Relaxed structures: C2/c CaAl4O7(110) on Immm Sr2PdO3(001)

1 cell of CaAl4O7(110) on 3 of Sr2PdO3(001), with [001] along [110]; the film is strained by +4.7% and −2.3% in the plane and −1.3% along its normal. The learned potential PET-MAD placed the film on the substrate, for up to three pairs of terminations. DFT then relaxed up to 6 Å on each side of the interface, with the rest of the substrate held and the rest of the film rigid, and the same atoms of each slab alone.

The interface (24 Al, 6 Ca, 78 O, 12 Pd and 24 Sr atoms), relaxed in r2SCAN+rVV10:
144
Lattice="3.5184 3.9924 0 -7.0367 3.9924 0 0 0 60.48" pbc="T T F"
O -1.757 1.996 7.541
O -5.276 5.989 7.541
O -1.757 5.989 7.541
Sr -3.522 3.991 7.68
Sr -0.003 3.991 7.68
Sr 3.515 3.991 7.68
O -5.284 3.991 9.497
O -1.766 3.991 9.497
O 1.753 3.991 9.497
Pd -1.757 1.994 9.579
Pd -5.275 5.987 9.579
Pd -1.757 5.987 9.579
Sr -3.521 3.992 11.443
Sr -0.003 3.992 11.443
Sr 3.516 3.992 11.443
O -1.758 1.995 11.628
O -5.276 5.987 11.628
O -1.758 5.987 11.628
O 0 0 13.907
O -3.518 3.992 13.907
O 0 3.992 13.907
Sr -1.759 1.996 14.077
Sr 1.759 1.996 14.077
Sr -1.759 5.989 14.077
Pd 0 0 15.956
O -3.518 1.996 15.956
O 0 1.996 15.956
Pd -3.518 3.992 15.956
Pd 0 3.992 15.956
O -3.518 5.989 15.956
Sr -1.759 1.996 17.835
Sr 1.759 1.996 17.835
Sr -1.759 5.989 17.835
O 0 0 18.005
O -3.518 3.992 18.005
O 0 3.992 18.005
O -1.759 1.996 20.297
O 1.759 1.996 20.297
O -1.759 5.989 20.297
Sr 0 0 20.466
Sr -3.518 3.993 20.466
Sr 0 3.993 20.466
Pd -1.759 1.996 22.346
Pd 1.759 1.996 22.346
O -5.277 3.992 22.346
O -1.759 3.992 22.346
O 1.759 3.992 22.346
Pd -1.759 5.989 22.346
Sr 0 0 24.225
Sr -3.518 3.992 24.225
Sr 0 3.992 24.225
O -1.759 1.996 24.395
O 1.759 1.996 24.395
O -1.759 5.989 24.395
O -3.534 4.006 26.599
O -0.035 0.058 26.699
Sr -1.722 1.996 26.837
O 0 3.919 26.78
Sr -1.751 6.008 26.832
Sr -5.259 5.967 26.901
O -3.431 1.99 28.604
Pd -3.568 3.984 28.653
O -3.403 5.986 28.668
Pd -0.019 4.015 28.798
Pd 3.427 3.981 28.773
O 0.19 2.009 28.961
Sr -1.723 2.143 30.521
O -3.539 3.924 30.628
Sr -1.88 6.067 30.621
O -3.632 7.827 30.811
Sr -5.274 5.637 30.912
O -0.17 4.312 31.004
Al 0.227 4.647 32.693
O -1.723 1.368 32.783
O -4.412 4.886 33.132
O 0.428 3.123 33.482
O -0.769 5.866 33.651
Ca -4.342 7.018 33.798
Al -0.928 2.211 34.064
Al -3.86 3.637 34.168
O -2.085 3.514 34.559
O -0.343 0.893 35.03
Al -1.513 5.135 35.149
O -2.996 6.02 35.445
O -4.558 3.737 35.8
Al -6.062 4.592 36.106
O -0.356 4.8 36.417
O 1.458 2.283 36.57
Al -3.836 6.19 36.957
Al 0.253 3.428 37.33
O -3.341 7.815 37.504
Ca -3.371 2.776 37.776
O -1.047 2.42 37.937
O -3.446 5.079 38.189
Al -0.835 0.8 38.594
O 1.126 4.036 38.736
O -1.115 6.057 39.58
Al -2.672 5.3 39.722
O -0.061 1.02 40.127
O -2.461 3.682 40.384
Ca -0.138 3.325 40.538
O -3.591 6.263 40.926
Al -3.764 2.677 40.972
Al -6.685 3.951 41.419
O -4.926 3.844 41.748
O 0.332 5.245 41.808
Al -4.443 5.496 42.287
O 1.034 2.313 42.48
O 2.983 4.129 42.929
Al 1.419 4.929 43.121
O -3.357 5.182 43.6
O -1.617 2.59 43.663
Al 0.142 2.483 43.988
Al -2.777 3.758 44.438
O 0.566 4.164 44.482
Ca -2.887 7.105 44.869
O -4.081 2.756 45.029
O 0.556 1.423 45.282
Al -0.351 5.129 45.686
O -1.908 4.372 45.829
O -4.149 6.393 46.673
Al 1.33 1.644 46.814
O 0.423 5.349 47.219
O -5.496 4.018 47.476
Ca -3.172 3.661 47.63
O 0.421 2.612 48.01
Al -3.286 7.017 48.068
Al 0.857 4.291 48.499
O 2.607 4.192 48.859
O -2.703 5.609 48.932
Al -0.433 1.868 49.394
O -2.022 2.638 49.547
O -0.066 4.416 49.986
Al -1.556 5.309 50.189
O 0.713 1.552 50.667
O -4.606 2.943 50.832
Al -2.801 2.752 51.144
Al -5.809 4.139 51.57
O -2.383 4.507 51.579
Ca 1.094 3.564 51.935
O -3.609 7.126 52.088
O -2.276 1.662 52.313
Al -3.518 5.479 52.428
O -4.966 4.826 52.935

The strained slab of C2/c CaAl4O7(110) alone (24 Al, 6 Ca and 42 O atoms), relaxed in r2SCAN+rVV10:
72
Lattice="3.5184 3.9924 0 -7.0367 3.9924 0 0 0 33.6" pbc="T T F"
O -1.594 1.621 6.569
Al 0.494 4.941 7.087
O -4.234 4.765 7.189
O 0.582 3.294 7.418
Ca -4.137 6.837 7.587
Al -0.74 2.29 7.934
O -0.647 5.91 7.931
Al -3.743 3.668 8.363
O -1.94 3.484 8.686
O -0.218 0.88 8.83
Al -1.475 5.115 9.321
O -2.965 6.009 9.524
O -4.525 3.786 9.954
Al -6.107 4.564 10.105
O 1.405 2.241 10.645
O -0.321 4.816 10.575
Al -3.883 6.14 11.011
Al 0.262 3.408 11.439
O -3.442 7.819 11.492
Ca -3.371 2.773 11.872
O -1.047 2.417 12.033
O -3.446 5.076 12.285
Al -0.835 0.796 12.69
O 1.126 4.033 12.832
O -1.115 6.053 13.676
Al -2.672 5.297 13.818
O -0.061 1.017 14.223
O -2.461 3.678 14.48
Ca -0.138 3.321 14.634
O -3.591 6.26 15.023
Al -3.764 2.673 15.068
Al -6.685 3.947 15.515
O -4.926 3.84 15.844
O 0.332 5.241 15.905
Al -4.443 5.493 16.383
O 1.034 2.31 16.577
O 2.983 4.126 17.025
Al 1.419 4.926 17.217
O -3.357 5.178 17.697
O -1.617 2.587 17.759
Al 0.142 2.48 18.085
Al -2.777 3.755 18.534
O 0.566 4.161 18.578
Ca -2.887 7.102 18.965
O -4.081 2.753 19.125
O 0.556 1.42 19.378
Al -0.351 5.125 19.782
O -1.908 4.369 19.925
O -4.149 6.39 20.769
Al 1.33 1.641 20.911
O 0.423 5.345 21.315
O -5.496 4.014 21.572
Ca -3.172 3.657 21.727
O 0.421 2.609 22.106
Al -3.286 7.014 22.165
Al 0.857 4.288 22.595
O 2.607 4.188 22.955
O -2.703 5.606 23.028
Al -0.433 1.864 23.49
O -2.022 2.634 23.643
O -0.066 4.413 24.082
Al -1.556 5.306 24.285
O 0.713 1.549 24.763
O -4.606 2.939 24.928
Al -2.801 2.749 25.24
Al -5.809 4.136 25.666
O -2.383 4.503 25.675
Ca 1.094 3.561 26.032
O -3.609 7.123 26.184
O -2.276 1.658 26.409
Al -3.518 5.475 26.525
O -4.966 4.823 27.031
